Relaxed structures: amorphous SiO2/HfO2 with an oxide layer of 50% Mo and 50% V

Each slab has the added oxide between SiO2 below and HfO2 above. Learned potentials melted, quenched and relaxed it. DFT then relaxed only its middle, for up to 12 steps.

A slab (Hf24Mo4O118Si24V4), relaxed in r2SCAN:
174
Lattice="10.5 0 0 0 10.5 0 0 0 31" pbc="T T F"
O 0.84 8.941 5.489
O 9.098 7.178 5.731
O 5.346 7.885 5.808
O 3.725 9.862 5.752
O 6.382 10.398 5.943
O 8.989 4.465 5.993
O 1.665 0.791 6.056
O 8.192 1.866 6.148
O 2.261 3.598 6.22
O 4.191 5.452 6.184
O 6.791 5.821 6.209
Si 2.143 9.735 6.193
Si 9.937 8.491 6.268
Si 5.168 9.394 6.376
O 8.937 9.77 6.357
Si 8.383 5.905 6.478
Si 5.375 6.476 6.606
Si 7.77 0.373 6.657
Si 1.586 2.216 6.818
Si 9.028 3.075 6.845
O 0.037 2.566 7.024
Si 2.922 4.879 7.012
O 1.899 6.135 7.251
O 2.336 8.826 7.554
O 10.449 7.977 7.722
Si 1.474 7.513 8.031
O 5.347 9.317 8.004
O 8.534 5.994 8.103
O 2.355 1.893 8.204
O 5.153 6.781 8.204
O 7.542 0.557 8.252
O 8.458 3.424 8.343
O 3.437 4.273 8.443
Si 5.214 8.133 9.119
Si 8.52 4.809 9.213
Si 2.932 2.97 9.258
O 10.127 4.97 9.624
O 1.705 7.302 9.584
Si 7.421 10.047 9.611
O 6.728 8.524 9.69
O 4.028 2.299 10.195
O 1.683 3.416 10.213
O 4.123 8.27 10.243
O 8.928 9.749 10.161
O 7.779 4.674 10.636
O 6.626 0.304 10.815
Si 0.577 4.419 10.807
Si 1.278 7.213 11.128
O 10.268 7.739 11.296
O 3.413 0.049 11.409
Si 9.305 8.995 11.548
Si 3.868 1.595 11.643
O 1.327 5.66 11.56
Si 3.629 8.972 11.623
O 7.858 2.319 11.787
O 10.03 3.729 11.848
Si 8.407 3.812 11.901
O 5.983 6.387 11.922
O 2.276 8.163 12
Si 6.737 1.235 12.139
O 7.99 8.447 12.327
O 5.274 1.84 12.363
O 10.049 10.052 12.515
O 2.755 2.267 12.61
O 4.787 8.816 12.748
Mo 6.335 7.745 12.854
O 7.949 4.418 13.322
O 7.088 0.519 13.541
Si 10.397 10.277 14.071
O 1.393 0.326 14.198
V 2.474 1.722 14.279
O 9.6 6.133 14.318
O 6.488 7.224 14.443
Si 8.644 4.806 14.722
O 9.318 0.719 14.784
O 10.369 8.842 14.866
Si 7.695 0.733 15.043
O 3.819 1.262 14.976
O 1.694 2.953 15.187
O 9.752 3.764 15.273
Mo 10.454 7.156 15.558
O 1.516 6.6 15.761
O 7.328 2.054 15.888
O 7.624 5.191 15.876
O 7.215 9.897 15.863
V 0.341 2.95 16.422
O 2.99 9.408 16.88
O 9.481 6.785 16.974
O 1.563 1.336 17.132
O 9.655 2.001 17.156
O 0.793 4.092 17.555
V 7.42 9.444 17.573
Hf 7.695 5.894 17.75
O 8.993 9.395 17.696
Hf 7.703 2.548 17.828
O 6.737 7.786 17.773
Mo 2.727 0.246 17.869
O 6.265 4.304 17.919
O 6.932 0.634 18.169
O 4.249 1.058 18.322
O 8.798 4.281 18.343
O 3.825 3.589 18.47
O 0.868 8.018 18.58
V 5.041 4.21 19.237
Hf 0.039 4.297 19.501
O 1.909 10.267 19.513
O 8.971 2.017 19.569
O 4.423 5.923 19.579
O 9.541 6.264 19.593
O 6.986 6.106 19.748
O 4.444 9.327 19.735
Hf 5.652 0.54 19.839
O 6.315 2.605 19.757
O 6.99 9.32 19.811
O 1.195 2.584 19.935
O 1.409 5.843 20.02
Mo 0.247 7.604 20.086
Hf 5.591 7.634 20.101
O 9.922 9.405 20.11
Hf 0.074 0.843 20.219
O 4.09 3.953 21.03
O 4.011 0.891 21.169
O 9.316 4.14 21.154
Hf 3.026 5.744 21.237
Hf 3.009 9.545 21.225
Hf 7.885 2.529 21.282
Hf 8.164 5.861 21.338
Hf 2.696 2.5 21.359
O 3.971 7.611 21.447
Hf 8.275 9.431 21.394
O 1.457 8.001 21.504
O 9.276 7.623 21.615
O 6.739 0.698 21.66
O 9.262 0.782 21.713
O 1.494 0.69 21.794
O 6.872 4.257 21.84
O 6.716 7.701 21.794
O 1.696 4.223 21.898
O 2.681 2.467 23.434
O 7.93 2.478 23.426
O 2.683 5.973 23.432
O 7.933 5.964 23.425
O 2.679 9.469 23.433
O 7.927 9.466 23.425
O 0.155 2.471 23.62
O 5.403 2.471 23.62
O 0.158 5.972 23.625
O 5.406 5.97 23.618
O 0.153 9.471 23.619
O 5.402 9.471 23.621
Hf 1.273 0.721 23.916
Hf 6.519 0.721 23.909
Hf 1.275 4.221 23.916
Hf 6.526 4.221 23.911
Hf 1.274 7.722 23.918
Hf 6.522 7.721 23.908
Hf 3.941 2.469 25.016
Hf 9.188 2.47 25.009
Hf 3.943 5.969 25.014
Hf 9.188 5.968 25.012
Hf 3.938 9.469 25.017
Hf 9.186 9.469 25.009
O 2.646 0.719 25.388
O 5.089 0.721 25.441
O 7.896 0.722 25.374
O 10.336 0.72 25.438
O 2.652 4.222 25.386
O 5.093 4.22 25.439
O 7.899 4.223 25.387
O 10.34 4.219 25.44
O 2.649 7.722 25.389
O 5.092 7.719 25.437
O 7.897 7.718 25.377
O 10.338 7.722 25.441

A slab (Hf24Mo4O118Si24V4), relaxed in r2SCAN:
174
Lattice="10.5 0 0 0 10.5 0 0 0 31" pbc="T T F"
O 9.739 0.756 5.475
O 1.187 9.284 5.605
O 9.006 8.667 5.803
O 8.738 3.546 5.902
O 8.251 6.157 5.886
Si 10.173 9.781 6.061
O 3.973 8.956 6.204
O 6.047 0.08 6.32
O 2.245 6.961 6.262
Si 9.345 2.083 6.386
O 5.645 2.652 6.411
O 3.972 4.904 6.411
O 6.487 8.022 6.473
Si 2.411 8.58 6.476
Si 8.047 7.609 6.6
Si 8.325 4.835 6.823
O 3.032 2.526 6.929
Si 5.438 9.182 6.879
Si 4.377 3.445 7.043
Si 6.451 1.424 7.123
O 0.265 2.458 7.052
O 8.058 1.578 7.246
Si 2.793 5.747 7.19
Si 1.647 2.975 7.684
O 1.712 4.614 7.662
O 6.914 4.845 7.67
O 10.213 9.863 7.682
O 9.506 5.06 7.936
O 2.159 9.079 8.012
O 8.411 7.379 8.209
O 3.34 6.514 8.502
O 5.422 9.258 8.522
O 4.755 3.789 8.603
O 0.404 7.352 8.605
Si 0.667 8.96 8.626
O 5.941 1.275 8.656
Si 9.608 6.411 8.834
O 1.731 2.239 9.113
Si 6.05 4.673 9.051
Si 5.71 10.475 9.5
O 5.611 6.097 9.66
Si 4.096 6.584 9.943
O 6.851 3.859 10.153
O 0.829 9.28 10.252
O 4.409 0.106 10.436
O 0.254 3.946 10.418
O 9.267 5.984 10.38
O 7.052 10.29 10.376
Si 1.163 2.625 10.585
O 4.25 7.964 10.783
O 3.267 5.527 10.869
O 0.183 1.501 11.251
Si 9.571 4.634 11.28
O 2.452 3.015 11.489
Si 4.324 9.418 11.54
Si 6.723 3.446 11.755
O 8.485 3.563 11.783
O 5.01 3.741 11.781
Si 3.512 4.216 11.77
Si 1.33 9.11 11.811
Si 6.919 0.273 11.924
O 6.551 1.836 12.09
O 2.844 9.563 12.167
O 1.194 7.587 12.428
O 5.705 9.719 12.428
O 8.447 0.166 12.474
Si 9.949 0.754 12.507
O 10.26 5.146 12.707
O 0.387 9.977 12.79
O 6.778 4.538 13.192
O 3.052 4.725 13.323
Mo 0.18 6.634 13.684
O 10.047 1.778 13.794
O 9.287 7.507 14.02
O 4.198 0.28 14.322
O 2.268 2.312 14.474
V 3.196 3.773 14.745
V 7.026 4.329 14.843
O 4.78 3.477 14.971
V 0.628 2.098 15.11
O 7.343 2.634 15.163
O 0.904 6.171 15.195
O 8.414 5.056 15.449
O 0.283 3.559 15.84
O 6.097 5.393 15.987
Mo 4.168 10.441 15.967
O 0.709 0.852 16.209
O 2.834 4.542 16.292
O 8.356 0.36 16.356
O 2.665 9.569 16.401
O 5.699 9.63 16.42
O 3.853 1.534 16.844
Mo 7.659 1.841 16.864
Hf 4.695 4.501 17.283
O 7.514 7.779 17.274
O 6.068 3.094 17.432
Hf 0.921 4.908 17.382
Hf 7.69 5.88 17.358
O 8.873 2.75 17.65
O 9.764 6.011 17.691
Hf 1.822 0.341 17.933
V 7.008 9.348 17.951
O 6.604 0.809 18.105
O 2.134 6.411 18.061
O 1.415 2.514 18.183
O 5.51 5.92 18.418
O 3.649 0.015 18.778
Hf 4.93 1.745 18.774
O 1.301 8.997 18.754
O 3.958 3.566 18.894
O 8.295 9.682 18.96
Si 2.044 7.58 19.168
O 5.921 8.975 19.152
O 0.495 4.483 19.318
O 7.918 5.174 19.288
O 0.593 0.691 19.634
O 3.494 7.968 19.849
Mo 0.6 2.588 19.898
Hf 9.745 6.12 19.923
O 6.14 2.718 20.219
Hf 4.896 6.459 20.268
O 1.012 7.213 20.381
O 9.411 2.7 20.53
O 4.033 1.479 20.61
O 9.126 7.893 20.586
Hf 4.034 9.903 20.746
Hf 7.624 3.859 20.894
O 3.326 5.319 20.871
Hf 7.445 9.089 20.941
Hf 0.312 9.32 20.853
O 1.888 2.853 21.021
Hf 4.15 3.501 21.024
O 6.125 7.592 21.223
O 5.817 4.901 21.385
O 2.181 10.039 21.435
O 5.895 10.347 21.439
O 9.17 5.157 21.489
O 9.202 10.281 21.465
O 0.525 3.842 23.078
O 4.05 3.843 23.08
O 7.538 3.84 23.083
O 0.54 9.093 23.076
O 4.06 9.094 23.073
O 7.55 9.091 23.078
O 0.541 1.12 23.269
O 4.045 1.122 23.267
O 7.544 1.122 23.276
O 0.542 6.368 23.276
O 4.048 6.369 23.277
O 7.544 6.371 23.282
Hf 2.294 0.011 23.553
Hf 5.796 0.007 23.557
Hf 9.291 0.006 23.559
Hf 2.292 5.262 23.56
Hf 5.795 5.256 23.569
Hf 9.29 5.255 23.567
Hf 0.537 2.593 24.661
Hf 4.042 2.592 24.662
Hf 7.54 2.593 24.669
Hf 0.546 7.845 24.662
Hf 4.051 7.847 24.661
Hf 7.548 7.847 24.668
O 2.284 3.892 25.028
O 5.789 3.89 25.046
O 9.283 3.89 25.044
O 2.301 9.145 25.025
O 5.801 9.143 25.036
O 9.296 9.142 25.039
O 5.787 1.447 25.084
O 9.292 1.447 25.086
O 2.291 1.452 25.079
O 2.296 6.705 25.085
O 5.795 6.701 25.093
O 9.299 6.7 25.09

A slab (Hf24Mo4O118Si24V4), relaxed in r2SCAN:
174
Lattice="10.5 0 0 0 10.5 0 0 0 30" pbc="T T F"
O 8.508 2.124 5.132
O 8 7.351 5.142
O 0.157 7.94 5.099
O 2.84 7.321 5.182
O 0.565 1.267 5.286
O 5.411 6.386 5.347
O 2.162 9.77 5.296
O 5.884 2.443 5.371
O 3.276 1.653 5.502
O 7.429 4.682 5.5
O 9.048 9.944 5.497
Si 1.643 8.293 5.679
Si 9.2 8.319 5.748
Si 9.534 1 5.765
Si 7.337 3.072 5.805
Si 6.974 6.236 5.818
Si 1.981 0.748 5.911
Si 3.934 6.487 6.041
Si 4.66 1.943 6.321
O 3.195 5.057 6.266
O 4.979 0.571 7.137
O 1.437 8.235 7.276
O 9.583 1.3 7.368
O 7.467 2.858 7.413
O 4.41 3.12 7.41
O 7.012 6.582 7.419
O 9.196 7.953 7.351
O 4.149 7.168 7.483
O 1.915 0.639 7.557
Si 3.121 4.091 7.554
O 1.792 3.168 7.686
O 7.395 0.229 7.983
Si 8.22 1.629 8.171
Si 5.835 0.018 8.39
Si 8.152 7.243 8.38
Si 1.863 1.843 8.648
O 5.417 9.039 8.642
Si 1.454 8.204 8.848
Si 4.296 7.941 8.914
O 3.312 4.791 9
O 8.961 6.157 9.244
O 2.923 8.712 9.294
O 1.279 6.682 9.396
O 7.577 8.234 9.526
O 5.687 1.082 9.609
O 3.144 1.649 9.627
O 0.304 9.075 9.588
O 8.527 1.645 9.719
O 0.666 1.755 9.759
O 4.741 7.189 10.261
O 8.582 3.979 10.421
Si 3.772 4.745 10.542
O 5.411 4.936 10.599
Si 8.984 5.476 10.701
Si 8.456 2.534 11.046
Si 1.301 6.395 10.999
Si 7.607 8.836 11.036
Si 6.106 1.042 11.172
Si 3.388 1.859 11.23
Si 0.085 8.947 11.204
O 7.208 10.361 11.22
Si 0.558 1.415 11.363
O 3.739 3.399 11.395
O 10.457 5.548 11.358
O 2.684 5.664 11.359
Mo 5.942 6.403 11.624
O 9.082 8.491 11.579
O 6.989 2.308 11.707
O 7.758 5.949 11.685
O 1.132 7.833 11.757
O 0.296 10.393 11.806
O 4.62 0.986 11.855
O 9.77 2.223 11.947
O 1.999 1.685 12.039
O 6.457 8.161 11.953
O 5.153 6.09 13.059
O 6.521 0.254 13.908
O 2.12 2.008 15.332
O 9.184 7.712 15.311
Mo 6.031 10.197 15.428
O 4.158 9.995 15.633
O 6.826 8.726 15.838
O 0.802 4.329 16.096
O 3.437 4.421 16.129
V 2.112 3.114 16.437
O 6.492 0.844 16.726
O 6.062 4.597 16.876
Mo 8.978 8.241 16.889
O 8.878 4.92 17.031
O 1.772 10.097 17.117
O 8.825 10.061 17.106
Mo 3.394 9.704 17.309
V 4.403 4.299 17.541
O 0.102 7.945 17.6
O 3.499 2.693 17.696
V 0.015 4.401 17.666
O 3.776 8.008 17.746
O 0.848 2.735 17.843
V 7.473 4.366 17.835
O 7.732 2.733 18.016
O 7.841 7.275 17.956
Hf 7.824 0.765 18.341
O 4.271 0.269 18.443
O 0.752 5.677 18.36
O 3.932 5.583 18.468
O 5.271 3.458 19.282
O 9.732 3.795 19.383
O 7.272 5.133 19.394
Hf 0.492 7.559 19.567
O 2.221 8.78 19.567
O 2.081 0.954 19.662
O 9.366 1.006 19.672
Hf 3.851 2.026 19.711
O 9.2 8.768 19.666
Hf 3.772 7.325 19.752
O 6.74 0.259 19.887
O 2.314 3.417 19.87
O 5.74 8.025 19.878
Hf 0.534 2.228 19.981
Hf 7.701 7.298 20.052
O 9.589 6.38 20.447
O 1.973 6.427 20.471
O 4.338 5.782 21.039
O 4.14 0.552 21.149
Hf 5.891 4.46 21.068
Hf 5.66 9.659 21.142
Hf 9.049 4.595 21.156
Hf 9.408 10.04 21.185
Hf 2.245 10.067 21.152
Hf 2.558 4.716 21.265
O 0.488 8.694 21.528
O 0.525 0.762 21.559
O 4.134 3.277 21.644
O 7.522 3.281 21.608
O 0.442 3.607 21.634
O 7.333 5.935 21.567
O 3.88 8.554 21.584
O 7.568 8.805 21.64
O 2.264 4.519 23.289
O 5.761 4.525 23.286
O 9.262 4.519 23.284
O 2.264 9.767 23.288
O 5.762 9.774 23.284
O 9.259 9.77 23.285
O 2.261 1.99 23.48
O 5.761 1.997 23.479
O 9.262 1.993 23.48
O 2.261 7.24 23.482
O 5.761 7.247 23.485
O 9.262 7.242 23.475
Hf 0.513 3.107 23.77
Hf 4.011 3.11 23.77
Hf 7.512 3.111 23.767
Hf 0.512 8.356 23.767
Hf 4.01 8.359 23.772
Hf 7.512 8.361 23.768
Hf 2.261 0.52 24.872
Hf 5.761 0.524 24.869
Hf 9.26 0.522 24.87
Hf 2.261 5.77 24.873
Hf 5.761 5.774 24.873
Hf 9.261 5.773 24.867
O 0.511 4.477 25.241
O 4.012 4.478 25.245
O 7.512 4.479 25.241
O 0.51 9.726 25.239
O 4.013 9.728 25.245
O 7.512 9.729 25.243
O 0.511 1.668 25.299
O 4.011 1.67 25.296
O 7.51 1.671 25.294
O 0.509 6.919 25.296
O 4.009 6.92 25.3
O 7.514 6.921 25.295

A slab (Hf24Mo4O118Si24V4), relaxed in r2SCAN:
174
Lattice="10.5 0 0 0 10.5 0 0 0 31" pbc="T T F"
O 2.934 7.616 5.409
O 2.021 5.082 5.562
O 2.283 10.496 5.777
O 10.009 3.853 5.928
O 4.697 5.555 5.967
Si 3.159 6.142 6.093
O 1.854 2.555 6.182
O 7.084 4.106 6.183
Si 2.674 8.983 6.291
Si 1.091 3.98 6.361
O 6.705 0.15 6.541
O 4.266 1.364 6.749
O 9.384 10.019 6.738
Si 2.622 1.268 6.761
Si 8.585 3.684 6.774
Si 6.032 5.204 6.857
O 4.204 9.258 6.868
Si 5.177 0.056 7.148
O 8.49 2.088 7.118
O 6.965 6.523 7.11
O 1.292 8.655 7.122
Si 8.154 0.487 7.269
O 9.471 7.399 7.341
Si 10.236 8.835 7.534
O 2.877 6.383 7.68
O 1.141 4.42 7.927
O 8.774 4.814 7.955
Si 8.352 6.4 7.973
O 2.164 1.002 8.321
O 5.543 4.683 8.331
Si 2.068 5.465 8.743
O 5.476 10.496 8.711
O 8.065 0.122 8.847
O 10.206 9.215 9.114
O 7.939 6.825 9.449
O 3.217 4.677 9.567
Si 4.817 4.906 9.784
O 1.229 6.408 9.766
Si 2.239 1.241 9.924
Si 9.045 9.956 9.966
Si 4.948 0.296 10.152
O 3.833 1.496 10.155
O 1.147 2.353 10.328
O 5.032 6.314 10.622
O 4.225 9.418 10.693
O 5.319 3.761 10.824
O 9.649 0.648 10.861
O 1.939 0.01 10.995
Si 8.33 7.21 10.958
O 8.428 8.842 10.958
O 9.001 3.287 11.085
O 6.098 0.734 11.204
O 9.627 6.307 11.323
Si 0.698 6.635 11.287
Mo 10.201 2.265 11.618
O 0.69 8.176 11.836
Si 3.143 9.808 11.835
O 7.219 6.788 12.004
Si 5.634 6.604 12.152
O 1.648 5.81 12.305
Si 4.918 3.808 12.402
O 0.747 3.433 12.637
O 3.316 3.722 12.581
Si 5.564 0.949 12.721
O 3.982 0.38 12.775
O 5.417 5.22 12.987
O 5.098 7.855 12.997
O 2.767 8.703 13.009
O 5.583 2.508 13.134
Si 1.943 4.411 13.076
O 9.702 1.569 13.307
Si 1.094 8.601 13.348
O 0.986 10.178 13.774
O 6.178 10.416 13.772
Hf 4.73 9.234 14.415
O 0.406 7.771 14.528
O 1.968 4.599 14.671
O 9.539 3.59 14.935
V 9.563 2.035 14.999
O 7.815 1.511 15.052
Si 1.593 0.077 15.239
O 3.2 10.432 15.313
O 0.944 1.565 15.504
O 9.095 9.772 15.521
O 4.503 4.872 15.634
O 5.415 7.869 15.728
O 8.217 7.176 15.88
V 10.054 8.621 16.07
O 5.493 0.028 16.274
Mo 2.93 5.057 16.26
O 2.637 6.713 16.348
Mo 6.668 1.637 16.441
O 1.037 9.578 16.386
O 7.01 3.369 16.609
Mo 6.756 7.293 16.781
O 4.917 2.31 16.976
O 9.672 2.002 17.096
O 1.416 3.75 17.147
V 4.08 0.308 17.388
V 0.946 2.189 17.419
O 2.496 1.274 17.62
O 6.438 5.754 17.671
O 9.696 8.346 17.719
O 3.62 9.242 17.77
O 7.377 1.042 17.923
O 7.067 8.498 18.013
Hf 5.619 3.924 18.116
O 3.684 4.752 18.058
O 4.553 0.813 18.929
O 0.555 1.75 19.107
Hf 8.889 1.926 19.112
O 7.356 3.421 19.162
O 9.784 3.783 19.512
O 1.913 6.771 19.479
Hf 8.692 8.37 19.511
O 9.683 6.56 19.586
Hf 3.058 8.486 19.683
O 9.132 10.433 19.658
O 4.482 6.942 19.751
Hf 2.794 1.442 19.904
O 2.292 3.384 19.9
Hf 3.328 5.256 20.046
O 1.813 10.14 19.992
O 4.96 3.917 20.146
Hf 8.309 5.07 20.116
O 7.306 6.894 20.101
O 4.608 9.356 20.7
Hf 0.526 3.439 21.074
Hf 0.587 6.804 21.089
O 10.093 8.561 21.069
Hf 0.042 0.024 21.229
Hf 5.768 7.635 21.19
O 9.369 1.815 21.398
O 1.822 5.119 21.45
O 1.442 1.631 21.546
O 7.041 9.203 21.509
O 4.028 1.481 21.552
O 2.383 8.075 21.571
O 7.176 4.476 21.696
O 9.699 5.109 21.699
Hf 5.368 3.662 22.185
O 4.354 5.577 22.181
Hf 5.379 10.466 22.324
O 6.381 1.903 22.532
O 6.872 6.868 22.808
O 4.87 8.363 23.017
O 1.343 10.171 23.015
O 0.978 3.527 23.141
O 9.354 10.146 23.139
O 1.197 6.787 23.155
Hf 2.554 1.535 23.277
Hf 8.16 1.392 23.43
O 3.603 3.353 23.43
Hf 8.193 5.215 23.395
O 9.24 7.005 23.393
Hf 2.497 5.148 23.455
Hf 2.785 8.572 23.464
O 8.849 3.311 23.634
O 3.781 10.495 23.702
Hf 7.856 8.514 23.8
O 6.853 10.308 23.798
O 6.284 4.727 24.175
Hf 5.411 6.591 24.254
O 3.415 6.738 24.515
Hf 0.161 10.245 24.728
Hf 10.485 3.36 24.835
O 1.373 1.576 24.94
Hf 0.1 6.898 24.854
O 9.369 1.395 25.122
O 1.454 8.623 25.094
O 1.366 5.002 25.163
O 9.39 5.185 25.175
O 6.686 7.718 25.205
O 9.427 8.655 25.279

A slab (Hf24Mo4O118Si24V4), relaxed in r2SCAN:
174
Lattice="10.5 0 0 0 10.5 0 0 0 31" pbc="T T F"
O 0.076 7.246 5.427
O 2.615 6.814 5.603
O 3.907 4.44 6.007
O 7.717 6.801 5.956
O 5.443 2.107 6.093
O 6.523 4.466 6.144
O 1.752 9.341 6.068
O 5.176 6.732 6.245
Si 1.427 7.761 6.178
O 3.986 0.092 6.253
Si 3.738 6.014 6.435
Si 9.23 7.217 6.356
O 6.92 10.473 6.439
O 9.103 8.836 6.542
Si 5.208 3.607 6.57
Si 6.545 5.991 6.712
Si 5.449 0.635 6.773
Si 2.524 10.424 7
O 1.488 1.186 7.226
Si 8.323 10.082 7.209
O 9.348 0.839 7.411
O 10.342 3.313 7.44
O 9.539 5.99 7.4
O 1.266 7.563 7.795
Si 0.108 1.765 7.921
O 3.376 6.123 8.02
O 5.057 3.62 8.187
Si 10.142 4.735 8.22
O 5.37 0.556 8.392
O 6.45 5.825 8.363
O 2.964 9.984 8.519
O 7.96 9.428 8.636
O 1.083 5.178 8.831
Si 2.001 6.512 8.791
Si 5.653 4.68 9.25
Si 4.172 0.146 9.398
O 9.126 4.45 9.451
O 0.214 1.798 9.563
O 3.665 1.509 10.111
O 6.62 3.849 10.243
O 2.25 7.154 10.24
Si 8.253 9.572 10.194
O 4.484 5.201 10.268
O 7.986 0.645 10.525
O 4.704 9.637 10.53
O 9.74 9.041 10.711
Si 9.524 4.85 10.969
O 9.792 6.425 10.955
Si 0.331 2.267 11.131
O 7.24 8.725 11.113
O 0.303 3.897 11.314
Si 3.262 1.774 11.656
O 1.662 1.65 11.789
Si 6.893 3.898 11.835
Si 4.193 4.806 11.825
Si 9.908 7.803 11.789
Si 2.381 7.281 11.853
Si 8.127 1.213 12.037
O 3.637 3.298 12.034
O 8.329 4.609 12.04
O 9.633 1.769 12.1
Si 4.455 9.581 12.139
O 7.039 2.374 12.374
O 3.129 5.908 12.385
O 0.897 7.638 12.449
O 3.261 8.525 12.356
O 3.988 0.609 12.55
O 5.68 4.736 12.544
Si 7.368 8.958 12.762
O 8.737 7.969 12.925
O 5.72 9.043 12.999
O 7.913 10.482 13.06
O 7.294 8.562 14.785
O 3.365 10.018 15.247
O 0.591 4.839 15.338
O 6.765 5.938 15.552
O 2.999 3.835 15.716
O 5.643 3.323 15.795
O 9.12 6.632 15.92
O 8.528 3.995 16.088
V 7.806 7.901 16.144
Mo 9.934 5.094 16.494
Mo 6.706 4.563 16.567
V 3.091 0.054 16.689
O 1.845 1.268 16.766
V 4.046 3.56 16.837
O 8.766 9.134 16.938
O 4.402 1.439 17.034
O 1.298 8.984 16.966
O 4.848 5.086 17.302
O 6.485 7.778 17.289
O 2.971 6.913 17.481
O 6.849 10.442 17.767
O 0.033 3.979 17.987
O 0.105 6.509 17.961
O 3.762 9.455 17.96
O 6.536 2.577 18.105
Mo 1.49 7.688 18.065
O 10.141 0.792 18.224
V 5.747 1.174 18.18
O 7.247 5.058 18.229
Hf 4.826 7.488 18.225
Hf 1.218 2.25 18.374
O 2.992 3.408 18.377
Mo 8.718 10.258 18.526
O 1.829 8.546 19.646
O 9.068 8.954 19.61
O 2.064 0.894 19.697
O 8.017 0.914 19.735
O 4.974 0.947 19.79
O 4.894 6.199 19.797
O 5.12 8.672 19.814
O 1.778 5.949 19.876
Hf 10.374 4.975 19.987
O 8.694 6.143 20.07
O 5.271 3.716 20.158
Hf 3.51 9.887 20.18
O 1.141 3.307 20.294
Hf 3.446 4.596 20.281
Hf 7.125 4.627 20.337
O 8.938 3.547 20.389
Hf 1.755 1.814 21.523
Hf 8.477 1.805 21.509
Hf 5.251 2.104 21.539
Hf 1.678 7.271 21.536
Hf 5.281 7.403 21.513
Hf 8.734 7.549 21.521
O 3.375 3.109 21.646
O 3.399 8.441 21.646
O 0.035 8.352 21.734
O 6.988 8.405 21.663
O 6.97 3.178 21.804
O 3.443 0.574 21.913
O 10.387 1.066 21.895
O 0.069 5.725 21.9
O 3.414 5.827 21.949
O 6.769 5.858 21.892
O 6.824 0.723 22.028
O 1.668 1.789 23.622
O 5.159 1.788 23.622
O 8.665 1.784 23.62
O 1.671 7.036 23.603
O 5.154 7.037 23.604
O 8.665 7.03 23.601
O 1.666 4.506 23.815
O 5.166 4.507 23.815
O 8.666 4.502 23.806
O 1.669 9.761 23.805
O 5.165 9.761 23.805
O 8.666 9.757 23.798
Hf 3.416 0.38 24.102
Hf 6.917 0.374 24.097
Hf 10.418 0.374 24.098
Hf 3.416 5.624 24.093
Hf 6.917 5.618 24.089
Hf 10.416 5.617 24.089
Hf 1.666 3.037 25.209
Hf 5.166 3.037 25.208
Hf 8.666 3.035 25.205
Hf 1.668 8.284 25.189
Hf 5.165 8.285 25.19
Hf 8.667 8.283 25.184
O 3.415 1.741 25.585
O 6.917 1.739 25.575
O 10.416 1.737 25.577
O 3.416 4.186 25.628
O 6.919 4.184 25.627
O 10.413 4.182 25.627
O 3.415 6.991 25.568
O 6.915 6.99 25.555
O 10.418 6.987 25.557
O 3.417 9.434 25.621
O 6.918 9.43 25.616
O 10.415 9.427 25.615
